Relaxed surfaces of MnVO3 (P-1)

Miller indices refer to the conventional cell with roughly a = 5.5 Å, b = 5.5 Å, c = 5.6 Å, alpha = 53.3°, beta = 55.1°, gamma = 54.9°. A slab's termination, or an adsorbate's site, needn't be the most stable one. Unless it was free, the lattice is the bulk crystal's, which may come from another functional.

A (111) slab with OH added as an adsorbate (1 H, 8 Mn, 25 O and 8 V atoms, net moment 1 μB), relaxed in r2SCAN with the first 12 atoms held:
42
Lattice="5.1292 0 0 0.1456 8.684 0 0 0 23.127" pbc="T T F"
Mn 5.039 2.95 6.545
Mn 2.548 7.29 6.544
O 3.432 0.208 6.923
O 0.872 1.331 6.893
O 3.15 3.033 6.869
O 0.941 4.551 6.921
O 3.511 5.672 6.891
O 0.659 7.375 6.87
V 2.5 1.474 7.78
V 5.14 5.816 7.779
V 5.103 0.061 8.11
V 2.613 4.403 8.109
O 1.661 0.148 9.046
O 4.198 1.359 9.04
O 4.297 4.488 9.047
O 1.708 5.703 9.03
O 1.91 2.793 9.08
O 4.542 7.138 9.08
Mn 0.055 2.917 9.966
Mn 2.681 7.257 9.98
Mn 2.563 1.422 10.652
Mn 5.218 5.797 10.676
O 0.709 1.551 11.537
O 0.972 4.181 11.536
O 3.326 5.907 11.524
O 3.552 2.995 11.566
O 1.073 7.379 11.555
O 3.587 8.516 11.567
V 2.658 4.292 12.451
V 0.157 8.654 12.466
V 0.104 2.931 12.855
V 2.808 7.185 12.922
O 4.339 4.241 13.635
O 4.574 1.319 13.714
O 1.751 3.077 13.72
O 2.007 5.78 13.655
O 4.366 7.26 13.694
O 1.866 8.506 13.664
Mn 2.691 1.454 14.149
Mn 0.207 5.709 14.587
O 0.294 5.781 16.422
H 1.12 5.754 16.908

A (111) slab with O added as an adsorbate (8 Mn, 25 O and 8 V atoms, net moment 2 μB), relaxed in r2SCAN with the first 12 atoms held:
41
Lattice="5.1292 0 0 0.1456 8.684 0 0 0 23.127" pbc="T T F"
Mn 5.039 2.95 6.545
Mn 2.548 7.29 6.544
O 3.432 0.208 6.923
O 0.872 1.331 6.893
O 3.15 3.033 6.869
O 0.941 4.551 6.921
O 3.511 5.672 6.891
O 0.659 7.375 6.87
V 2.5 1.474 7.78
V 5.14 5.816 7.779
V 5.103 0.061 8.11
V 2.613 4.403 8.109
O 1.659 0.151 9.044
O 4.198 1.358 9.039
O 4.298 4.486 9.047
O 1.701 5.696 9.028
O 1.918 2.792 9.08
O 4.544 7.135 9.079
Mn 2.68 7.259 9.948
Mn 0.057 2.901 9.975
Mn 2.591 1.459 10.675
Mn 5.189 5.76 10.666
O 0.722 1.532 11.536
O 0.95 4.134 11.525
O 3.299 5.893 11.509
O 1.079 7.356 11.524
O 3.584 3.016 11.616
O 3.62 8.543 11.579
V 2.6 4.32 12.515
V 0.188 8.605 12.46
V 2.761 7.209 12.819
V 0.129 2.888 12.862
O 4.38 4.321 13.645
O 4.432 7.254 13.635
O 4.589 1.383 13.704
O 1.745 3.004 13.748
O 1.935 5.664 13.672
O 1.835 8.49 13.661
Mn 2.705 1.386 14.16
Mn 0.159 5.748 14.398
O 5.16 5.957 15.963

A (111) slab with O added as an adsorbate (8 Mn, 25 O and 8 V atoms, net moment 2 μB), relaxed in r2SCAN with the first 12 atoms held:
41
Lattice="5.1292 0 0 0.1456 8.684 0 0 0 23.127" pbc="T T F"
Mn 5.039 2.95 6.545
Mn 2.548 7.29 6.544
O 3.432 0.208 6.923
O 0.872 1.331 6.893
O 3.15 3.033 6.869
O 0.941 4.551 6.921
O 3.511 5.672 6.891
O 0.659 7.375 6.87
V 2.5 1.474 7.78
V 5.14 5.816 7.779
V 5.103 0.061 8.11
V 2.613 4.403 8.109
O 1.66 0.151 9.046
O 4.201 1.364 9.039
O 4.295 4.487 9.044
O 1.703 5.7 9.026
O 1.912 2.793 9.081
O 4.543 7.137 9.082
Mn 2.68 7.258 9.949
Mn 0.052 2.912 9.974
Mn 2.579 1.453 10.67
Mn 5.194 5.772 10.675
O 0.708 1.544 11.549
O 0.936 4.146 11.525
O 3.303 5.899 11.505
O 1.076 7.366 11.542
O 3.553 3 11.62
O 3.612 8.541 11.576
V 2.604 4.331 12.511
V 0.163 8.622 12.483
V 0.11 2.883 12.85
V 2.727 7.216 12.818
O 1.927 5.675 13.647
O 4.565 1.341 13.714
O 1.706 3.038 13.747
O 4.347 4.307 13.654
O 4.419 7.236 13.657
O 1.847 8.506 13.677
Mn 2.683 1.438 14.159
Mn 0.128 5.75 14.388
O 0.375 5.733 15.948

A (111) slab with O2H added as an adsorbate (1 H, 8 Mn, 26 O and 8 V atoms, net moment 1 μB), relaxed in r2SCAN with the first 12 atoms held:
43
Lattice="5.1292 0 0 0.1456 8.684 0 0 0 23.127" pbc="T T F"
Mn 5.039 2.95 6.545
Mn 2.548 7.29 6.544
O 3.432 0.208 6.923
O 0.872 1.331 6.893
O 3.15 3.033 6.869
O 0.941 4.551 6.921
O 3.511 5.672 6.891
O 0.659 7.375 6.87
V 2.5 1.474 7.78
V 5.14 5.816 7.779
V 5.103 0.061 8.11
V 2.613 4.403 8.109
O 1.66 0.151 9.047
O 4.201 1.362 9.04
O 4.297 4.486 9.047
O 1.703 5.701 9.025
O 1.913 2.793 9.082
O 4.543 7.138 9.081
Mn 0.054 2.909 9.976
Mn 2.679 7.259 9.95
Mn 2.573 1.448 10.664
Mn 5.193 5.772 10.675
O 0.952 4.155 11.528
O 3.299 5.902 11.496
O 1.061 7.358 11.55
O 0.715 1.554 11.561
O 3.546 2.997 11.623
O 3.6 8.551 11.583
V 2.612 4.331 12.497
V 0.16 8.619 12.492
V 2.726 7.207 12.825
V 0.105 2.902 12.862
O 4.367 4.321 13.631
O 4.58 1.352 13.727
O 1.996 5.667 13.681
O 4.395 7.263 13.673
O 1.823 8.488 13.679
O 1.722 3.057 13.765
Mn 2.68 1.422 14.061
Mn 0.119 5.792 14.457
H 1.837 4.982 16.016
O 0.655 6.484 16.09
O 0.89 5.065 16.23

A (111) slab with O2H added as an adsorbate (1 H, 8 Mn, 26 O and 8 V atoms, net moment 1 μB), relaxed in r2SCAN with the first 12 atoms held:
43
Lattice="5.1292 0 0 0.1456 8.684 0 0 0 23.127" pbc="T T F"
Mn 5.039 2.95 6.545
Mn 2.548 7.29 6.544
O 3.432 0.208 6.923
O 0.872 1.331 6.893
O 3.15 3.033 6.869
O 0.941 4.551 6.921
O 3.511 5.672 6.891
O 0.659 7.375 6.87
V 2.5 1.474 7.78
V 5.14 5.816 7.779
V 5.103 0.061 8.11
V 2.613 4.403 8.109
O 1.657 0.143 9.047
O 4.194 1.356 9.029
O 4.301 4.496 9.047
O 1.711 5.703 9.036
O 1.907 2.795 9.081
O 4.547 7.135 9.08
Mn 5.174 2.911 9.951
Mn 2.69 7.255 9.979
Mn 2.568 1.447 10.681
Mn 5.204 5.766 10.657
O 0.673 1.543 11.515
O 3.601 3.034 11.531
O 3.348 5.904 11.546
O 1 4.2 11.577
O 1.034 7.33 11.601
O 3.574 8.516 11.555
V 2.686 4.282 12.491
V 5.249 8.634 12.497
V 0.144 2.866 12.814
V 2.718 7.25 12.865
O 1.842 2.876 13.633
O 4.45 1.359 13.709
O 4.366 4.141 13.681
O 2.104 5.646 13.741
O 4.358 7.382 13.733
O 1.813 8.555 13.666
Mn 0.212 5.772 14.071
Mn 2.739 1.433 14.466
H 1.102 0.443 16.056
O 3.018 0.578 16.081
O 1.715 1.177 16.246

A (111) slab (8 Mn, 24 O and 8 V atoms), relaxed in r2SCAN with the first 12 atoms held:
40
Lattice="5.1292 0 0 0.1456 8.684 0 0 0 23.127" pbc="T T F"
Mn 5.039 2.95 6.545
Mn 2.548 7.29 6.544
O 3.432 0.208 6.923
O 0.872 1.331 6.893
O 3.15 3.033 6.869
O 0.941 4.551 6.921
O 3.511 5.672 6.891
O 0.659 7.375 6.87
V 2.5 1.474 7.78
V 5.14 5.816 7.779
V 5.103 0.061 8.11
V 2.613 4.403 8.109
O 1.659 0.147 9.048
O 4.198 1.359 9.036
O 4.297 4.488 9.047
O 1.706 5.701 9.034
O 1.909 2.795 9.083
O 4.547 7.136 9.083
Mn 0.049 2.914 9.971
Mn 2.686 7.257 9.973
Mn 2.573 1.439 10.657
Mn 5.211 5.78 10.656
O 0.712 1.559 11.546
O 3.351 5.901 11.545
O 3.555 2.994 11.594
O 0.963 4.206 11.58
O 1.06 7.337 11.595
O 3.599 8.548 11.58
V 2.647 4.293 12.52
V 0.155 8.635 12.52
V 0.12 2.882 12.847
V 2.757 7.223 12.848
O 1.749 3.023 13.737
O 4.321 4.147 13.708
O 4.385 7.366 13.738
O 1.828 8.488 13.708
O 4.6 1.32 13.757
O 2.109 5.661 13.756
Mn 2.712 1.406 14.087
Mn 0.22 5.751 14.086
